Relaxed structures: C2/c Ta2O5(100) on Pca21 HfO2(210)

2 cells of Ta2O5(100) on 1 of HfO2(210), with [010] along [001]; the film is strained by +4.1% and +2.6% in the plane and −2.2% along its normal. The learned potential PET-MAD placed the film on the substrate, for up to three pairs of terminations. DFT then relaxed up to 6 Å on each side of the interface, with the rest of the substrate held and the rest of the film rigid, and the same atoms of each slab alone.

The strained slab of C2/c Ta2O5(100) alone (60 O and 24 Ta atoms), relaxed in r2SCAN+rVV10:
84
Lattice="5.0371 0 0 0 11.3077 0 0 0 30.24" pbc="T T F"
O 5.028 1.934 6.543
O 5.004 4.761 6.543
O 5.027 7.587 6.543
O 5.005 10.414 6.543
Ta 1.143 0.51 7.212
O 2.509 1.912 7.174
Ta 3.852 3.337 7.212
O 2.486 4.739 7.174
Ta 1.143 6.164 7.212
O 2.51 7.565 7.174
Ta 3.852 8.991 7.212
O 2.485 10.392 7.175
O 0.628 0.543 9.025
O 4.368 3.37 9.025
O 0.628 6.197 9.025
O 4.368 9.024 9.025
O 2.252 2.388 10.408
O 2.746 5.215 10.408
O 2.252 8.042 10.408
O 2.746 10.869 10.408
Ta 1.258 0.904 10.782
Ta 3.74 3.731 10.782
Ta 1.258 6.558 10.782
Ta 3.74 9.384 10.782
O 4.686 1.847 11.525
O 0.312 4.675 11.525
O 4.686 7.501 11.525
O 0.312 10.329 11.525
O 2.168 0.719 12.651
O 2.832 3.545 12.651
O 2.168 6.372 12.651
O 2.832 9.199 12.651
Ta 3.765 1.647 13.402
Ta 1.234 4.474 13.401
Ta 3.765 7.301 13.402
Ta 1.234 10.128 13.401
O 4.778 0.183 13.79
O 0.223 3.009 13.788
O 4.778 5.837 13.79
O 0.223 8.663 13.788
O 3.059 2.096 15.126
O 1.941 4.92 15.125
O 3.059 7.75 15.126
O 1.941 10.574 15.125
O 0.221 1.182 16.462
O 4.78 4.008 16.463
O 0.221 6.836 16.462
O 4.78 9.662 16.463
Ta 3.765 2.545 16.848
Ta 1.234 5.371 16.847
Ta 3.765 8.199 16.848
Ta 1.234 11.025 16.847
O 2.832 0.648 17.601
O 2.167 3.474 17.602
O 2.832 6.302 17.601
O 2.167 9.127 17.602
O 4.686 2.345 18.713
O 0.314 5.171 18.713
O 4.686 7.998 18.713
O 0.314 10.825 18.713
Ta 3.738 0.447 19.459
Ta 1.261 3.273 19.458
Ta 3.738 6.1 19.459
Ta 1.261 8.927 19.458
O 2.249 1.793 19.846
O 2.749 4.621 19.844
O 2.249 7.447 19.846
O 2.749 10.275 19.844
O 4.362 0.83 21.216
O 0.634 3.658 21.215
O 4.362 6.484 21.216
O 0.634 9.311 21.215
Ta 3.847 0.852 23.03
Ta 1.143 3.68 23.03
Ta 3.847 6.506 23.03
Ta 1.143 9.334 23.03
O 2.502 2.278 23.099
O 2.486 5.107 23.103
O 2.502 7.932 23.099
O 2.486 10.761 23.103
O 5.021 2.263 23.703
O 5.006 5.09 23.702
O 5.021 7.916 23.703
O 5.006 10.743 23.702
